Relaxed crystal structures

KAuSb (P63/mmc), relaxed in r2SCAN:
{"group": "P6_3/mmc", "cell": {"a": 4.593, "c": 10.512}, "sites": [["K", "2a", 0, 0, 0], ["Au", "2c", "1/3", "2/3", 0.25], ["Sb", "2d", "1/3", "2/3", 0.75]]}

KPtSb (P63/mmc), relaxed in r2SCAN:
{"group": "P6_3/mmc", "cell": {"a": 4.433, "c": 10.652}, "sites": [["K", "2a", 0, 0, 0], ["Pt", "2c", "1/3", "2/3", 0.25], ["Sb", "2d", "1/3", "2/3", 0.75]]}

LaCuSb (P63/mmc), relaxed in r2SCAN:
{"group": "P6_3/mmc", "cell": {"a": 4.398, "c": 8.888}, "sites": [["La", "2a", 0, 0, 0], ["Cu", "2c", "1/3", "2/3", 0.25], ["Sb", "2d", "1/3", "2/3", 0.75]]}

CsAuSb (P63/mmc), relaxed in r2SCAN:
{"group": "P6_3/mmc", "cell": {"a": 4.626, "c": 12.024}, "sites": [["Cs", "2a", 0, 0, 0], ["Au", "2c", "1/3", "2/3", 0.25], ["Sb", "2d", "1/3", "2/3", 0.75]]}

NaHgSb (P63/mmc), relaxed in r2SCAN:
{"group": "P6_3/mmc", "cell": {"a": 4.784, "c": 8.872}, "sites": [["Na", "2a", 0, 0, 0], ["Hg", "2c", "1/3", "2/3", 0.25], ["Sb", "2d", "1/3", "2/3", 0.75]]}

NaCuSb (P63/mmc), relaxed in r2SCAN:
{"group": "P6_3/mmc", "cell": {"a": 4.316, "c": 8.955}, "sites": [["Na", "2a", 0, 0, 0], ["Cu", "2c", "1/3", "2/3", 0.25], ["Sb", "2d", "1/3", "2/3", 0.75]]}

CaPdSb (P63/mmc), relaxed in r2SCAN:
{"group": "P6_3/mmc", "cell": {"a": 4.486, "c": 8.522}, "sites": [["Ca", "2a", 0, 0, 0], ["Pd", "2c", "1/3", "2/3", 0.25], ["Sb", "2d", "1/3", "2/3", 0.75]]}
